Relaxed structures: In(101) on W2C(111) (ζ-Fe2N structure)

The metal film is strained to fit the substrate, and the learned potential PET-MAD placed it. DFT then relaxed the substrate's upper half and the film's two nearest planes, with the rest of the film rigid.

The strained film alone (40 In atoms), relaxed in r2SCAN+rVV10:
40
Lattice="7.0126 0 0 0.6849 13.9934 0 0 0 29.234" pbc="T T F"
In 5.537 2.187 15.686
In 3.98 4.853 15.705
In 5.531 8.463 15.744
In 3.862 11.023 15.681
In 6.966 5.767 15.774
In 2.53 7.607 15.839
In 2.647 0.134 15.851
In 1.473 3.031 15.863
In 0.909 10.403 15.856
In 6.37 13.083 15.874
In 6.471 3.865 18.368
In 4.724 6.719 18.379
In 2.814 9.421 18.426
In 0.989 12.351 18.415
In 4.964 1.022 18.472
In 1.519 1.176 18.493
In 3.08 3.924 18.497
In 1.166 6.634 18.517
In 6.356 9.569 18.504
In 4.359 12.207 18.48
In 3.391 0.164 20.977
In 6.897 0.164 20.977
In 1.424 2.963 20.977
In 4.93 2.963 20.977
In 2.964 5.761 20.977
In 6.47 5.761 20.977
In 0.997 8.56 20.977
In 4.503 8.56 20.977
In 2.536 11.359 20.977
In 6.042 11.359 20.977
In 3.071 2.12 23.676
In 6.578 2.12 23.676
In 1.104 4.919 23.676
In 4.611 4.919 23.676
In 2.644 7.718 23.676
In 6.15 7.718 23.676
In 0.677 10.516 23.676
In 4.183 10.516 23.676
In 2.217 13.315 23.676
In 5.723 13.315 23.676

The substrate's slab alone (24 C and 48 W atoms), relaxed in r2SCAN+rVV10:
72
Lattice="7.0126 0 0 0.6849 13.9934 0 0 0 29.234" pbc="T T F"
C 0.563 4.571 5.5
C 4.412 11.567 5.5
C 2.204 1.266 5.622
W 0.336 6.705 5.623
C 6.052 8.263 5.622
W 4.184 13.702 5.623
W 2.642 4.711 5.773
W 6.491 11.707 5.773
W 5.583 4.457 6.158
W 2.419 11.454 6.158
C 5.733 2.38 6.342
C 4.114 6.001 6.308
C 2.569 9.376 6.342
C 0.95 12.998 6.308
W 0.819 2.601 6.373
W 4.668 9.598 6.373
W 3.662 2.369 6.717
W 0.498 9.366 6.717
W 5.795 0.372 6.924
W 2.631 7.369 6.924
W 1.677 0.063 7.44
W 5.526 7.06 7.44
W 0.806 5.139 7.73
W 4.655 12.136 7.73
W 3.631 4.931 8.267
W 7.48 11.927 8.267
W 5.86 3.022 8.517
W 2.696 10.019 8.517
C 3.779 2.855 8.732
C 2.195 6.405 8.719
C 0.615 9.852 8.732
C 6.044 13.402 8.719
W 1.697 2.727 8.983
W 5.546 9.723 8.983
W 3.946 0.824 9.302
W 0.782 7.821 9.302
C 1.859 0.703 9.532
C 0.277 4.201 9.532
C 5.708 7.7 9.532
C 4.126 11.198 9.532
W 6.782 0.566 9.736
W 3.618 7.562 9.736
W 5.833 5.631 10.057
W 2.669 12.628 10.057
W 1.764 5.296 10.5
W 5.612 12.293 10.5
W 3.97 3.547 10.735
W 0.806 10.544 10.735
W 6.747 3.203 11.275
W 3.583 10.199 11.275
W 2.014 1.277 11.578
W 5.862 8.274 11.578
C 6.928 1.091 11.739
C 3.764 8.088 11.739
W 4.802 0.984 11.977
W 1.638 7.981 11.977
W 3.93 6.008 12.226
W 0.766 13.004 12.226
W 6.725 5.756 12.555
C 1.824 6.026 12.636
W 3.561 12.753 12.555
C 5.672 13.023 12.636
C 3.408 2.402 12.686
C 7.256 9.398 12.686
W 1.976 3.947 12.848
W 5.824 10.944 12.848
W 4.883 3.69 13.256
W 1.719 10.687 13.256
C 6.98 3.896 13.54
C 3.816 10.892 13.54
W 7.095 1.893 13.556
W 3.931 8.89 13.556

The strained film alone (40 In atoms), relaxed in r2SCAN+rVV10:
40
Lattice="7.0126 0 0 0.6849 13.9934 0 0 0 29.234" pbc="T T F"
In 3.387 1.658 16.087
In 6.894 1.658 16.087
In 1.42 4.457 16.087
In 4.927 4.457 16.087
In 2.96 7.255 16.087
In 6.466 7.255 16.087
In 0.993 10.054 16.087
In 4.499 10.054 16.087
In 2.533 12.853 16.087
In 6.039 12.853 16.087
In 1.444 0.766 18.713
In 4.95 0.766 18.713
In 2.984 3.565 18.713
In 6.49 3.565 18.713
In 1.017 6.364 18.713
In 4.523 6.364 18.713
In 2.556 9.162 18.713
In 6.063 9.162 18.713
In 0.59 11.961 18.713
In 4.096 11.961 18.713
In 1.199 2.73 21.229
In 4.705 2.73 21.229
In 2.738 5.529 21.229
In 6.245 5.529 21.229
In 0.772 8.327 21.229
In 4.278 8.327 21.229
In 2.311 11.126 21.229
In 5.817 11.126 21.229
In 3.851 13.925 21.229
In 7.357 13.925 21.229
In 2.846 1.888 23.928
In 6.352 1.888 23.928
In 0.879 4.686 23.928
In 4.386 4.686 23.928
In 2.419 7.485 23.928
In 5.925 7.485 23.928
In 3.958 10.284 23.928
In 7.465 10.284 23.928
In 1.991 13.082 23.928
In 5.498 13.082 23.928
